Relaxed structures: R-3m Y2C(0001) on Ibam SiSe2(010)

10 cells of Y2C(0001) on 3 of SiSe2(010), with [10-10] along [100]; the film is strained by −2.8% and −3.9% in the plane and +1.8% along its normal. The learned potential PET-MAD placed the film on the substrate, for up to three pairs of terminations. DFT then relaxed up to 6 Å on each side of the interface, with the rest of the substrate held and the rest of the film rigid, and the same atoms of each slab alone.

The interface (20 C, 48 Se, 24 Si and 40 Y atoms), relaxed in r2SCAN+rVV10:
132
Lattice="0 6.0077 0 -17.5523 0 0 0 0 40.96" pbc="T T F"
Se -14.628 1.771 6.524
Se -8.777 1.771 6.524
Se -2.926 1.771 6.524
Se -11.704 4.267 6.533
Se -5.853 4.267 6.533
Se -0.002 4.267 6.533
Si -16.093 3.014 7.75
Si -13.165 3.014 7.753
Si -10.242 3.014 7.75
Si -7.315 3.014 7.753
Si -4.391 3.014 7.75
Si -1.464 3.014 7.753
Se -11.702 1.739 8.954
Se -5.851 1.739 8.954
Se -0.001 1.739 8.954
Se -14.63 4.278 8.963
Se -8.78 4.278 8.963
Se -2.929 4.278 8.963
Se -14.627 1.283 11.417
Se -8.776 1.283 11.417
Se -2.925 1.283 11.417
Se -11.701 4.725 11.417
Se -5.851 4.725 11.417
Se 0 4.725 11.417
Si -16.09 0 12.613
Si -13.164 0 12.613
Si -10.239 0 12.613
Si -7.313 0 12.613
Si -4.388 0 12.613
Si -1.463 0 12.613
Se -11.701 1.283 13.809
Se -5.851 1.283 13.809
Se 0 1.283 13.809
Se -14.627 4.725 13.809
Se -8.776 4.725 13.809
Se -2.925 4.725 13.809
Se -14.627 1.721 16.238
Se -8.776 1.721 16.238
Se -2.925 1.721 16.238
Se -11.701 4.287 16.238
Se -5.851 4.287 16.238
Se 0 4.287 16.238
Si -16.09 3.004 17.434
Si -13.164 3.004 17.434
Si -10.239 3.004 17.434
Si -7.313 3.004 17.434
Si -4.388 3.004 17.434
Si -1.463 3.004 17.434
Se -11.701 1.721 18.63
Se -5.851 1.721 18.63
Se 0 1.721 18.63
Se -14.627 4.287 18.63
Se -8.776 4.287 18.63
Se -2.925 4.287 18.63
Se -14.811 1.014 20.939
Se -2.778 1.147 20.941
Se -11.674 4.688 20.96
Se -6.067 5.034 20.978
Si -4.413 0.099 22.09
Si -13.2 5.922 22.088
Se -17.522 2.989 22.248
Se -9.121 0.41 22.819
Se -8.6 3.24 22.873
Si -15.855 1.528 22.972
Si -1.715 1.614 22.971
Si -10.564 4.579 23.03
Si -7.156 5.075 23.031
Se -0.057 5.895 23.231
Se -12.225 1.564 23.346
Se -5.398 1.725 23.355
Se -14.355 4.473 23.408
Se -3.319 4.585 23.383
Y -10.528 2.508 25.45
Y -3.549 2.57 25.448
Y -12.339 5.506 25.45
Y -5.288 5.574 25.444
Y -14.061 2.516 25.451
Y -7.08 2.552 25.478
Y -0.028 2.565 25.451
Y -8.807 5.496 25.542
Y -15.842 5.606 25.539
Y -1.782 5.628 25.539
C -10.556 0.518 26.821
C -7.068 0.554 26.825
C -12.301 3.501 26.806
C -15.843 3.57 26.81
C -5.315 3.559 26.805
C -1.769 3.597 26.806
C -14.067 0.532 26.859
C -3.552 0.584 26.857
C -0.034 0.626 26.912
C -8.81 3.521 26.867
Y -12.302 1.516 28.185
Y -8.81 1.515 28.208
Y -15.816 1.573 28.215
Y -5.309 1.557 28.189
Y -1.799 1.595 28.214
Y -14.063 4.525 28.19
Y -10.579 4.512 28.198
Y -7.038 4.541 28.205
Y -3.553 4.564 28.187
Y -0.032 4.571 28.206
Y -14.066 0.498 31.633
Y -10.555 0.498 31.633
Y -7.045 0.498 31.633
Y -3.534 0.498 31.633
Y -0.024 0.498 31.633
Y -15.821 3.502 31.633
Y -12.311 3.502 31.633
Y -8.8 3.502 31.633
Y -5.29 3.502 31.633
Y -1.779 3.502 31.633
C -15.826 1.499 33.029
C -12.315 1.499 33.029
C -8.805 1.499 33.029
C -5.294 1.499 33.029
C -1.784 1.499 33.029
C -14.07 4.503 33.029
C -10.56 4.503 33.029
C -7.049 4.503 33.029
C -3.539 4.503 33.029
C -0.029 4.503 33.029
Y -14.067 2.497 34.379
Y -10.557 2.497 34.379
Y -7.046 2.497 34.379
Y -3.536 2.497 34.379
Y -0.025 2.497 34.379
Y -15.823 5.501 34.379
Y -12.312 5.501 34.379
Y -8.802 5.501 34.379
Y -5.291 5.501 34.379
Y -1.781 5.501 34.379

The strained slab of R-3m Y2C(0001) alone (20 C and 40 Y atoms), relaxed in r2SCAN+rVV10:
60
Lattice="0 6.0077 0 -17.5523 0 0 0 0 22.4" pbc="T T F"
Y -14.063 2.555 6.841
Y -10.553 2.555 6.841
Y -7.043 2.555 6.841
Y -3.532 2.555 6.841
Y -0.022 2.555 6.841
Y -15.819 5.559 6.841
Y -12.308 5.559 6.841
Y -8.798 5.559 6.84
Y -5.287 5.559 6.841
Y -1.777 5.559 6.841
C -14.063 0.549 8.131
C -10.553 0.549 8.131
C -7.043 0.549 8.131
C -3.532 0.549 8.131
C -0.022 0.549 8.131
C -15.819 3.553 8.131
C -12.308 3.553 8.131
C -8.798 3.553 8.131
C -5.287 3.553 8.131
C -1.777 3.553 8.131
Y -15.818 1.551 9.565
Y -12.308 1.551 9.564
Y -8.797 1.551 9.564
Y -5.287 1.551 9.564
Y -1.777 1.551 9.565
Y -14.063 4.555 9.564
Y -10.553 4.555 9.564
Y -7.042 4.555 9.564
Y -3.532 4.555 9.565
Y -0.021 4.555 9.565
Y -14.053 0.536 12.951
Y -10.543 0.536 12.951
Y -7.032 0.536 12.951
Y -3.522 0.536 12.951
Y -0.011 0.536 12.951
Y -15.808 3.539 12.951
Y -12.298 3.539 12.951
Y -8.787 3.539 12.951
Y -5.277 3.539 12.951
Y -1.767 3.539 12.951
C -15.813 1.536 14.347
C -12.302 1.536 14.347
C -8.792 1.536 14.347
C -5.282 1.536 14.347
C -1.771 1.536 14.347
C -14.058 4.54 14.347
C -10.547 4.54 14.347
C -7.037 4.54 14.347
C -3.526 4.54 14.347
C -0.016 4.54 14.347
Y -14.055 2.534 15.696
Y -10.544 2.534 15.696
Y -7.034 2.534 15.696
Y -3.523 2.534 15.696
Y -0.013 2.534 15.696
Y -15.81 5.538 15.696
Y -12.299 5.538 15.696
Y -8.789 5.538 15.696
Y -5.278 5.538 15.696
Y -1.768 5.538 15.696
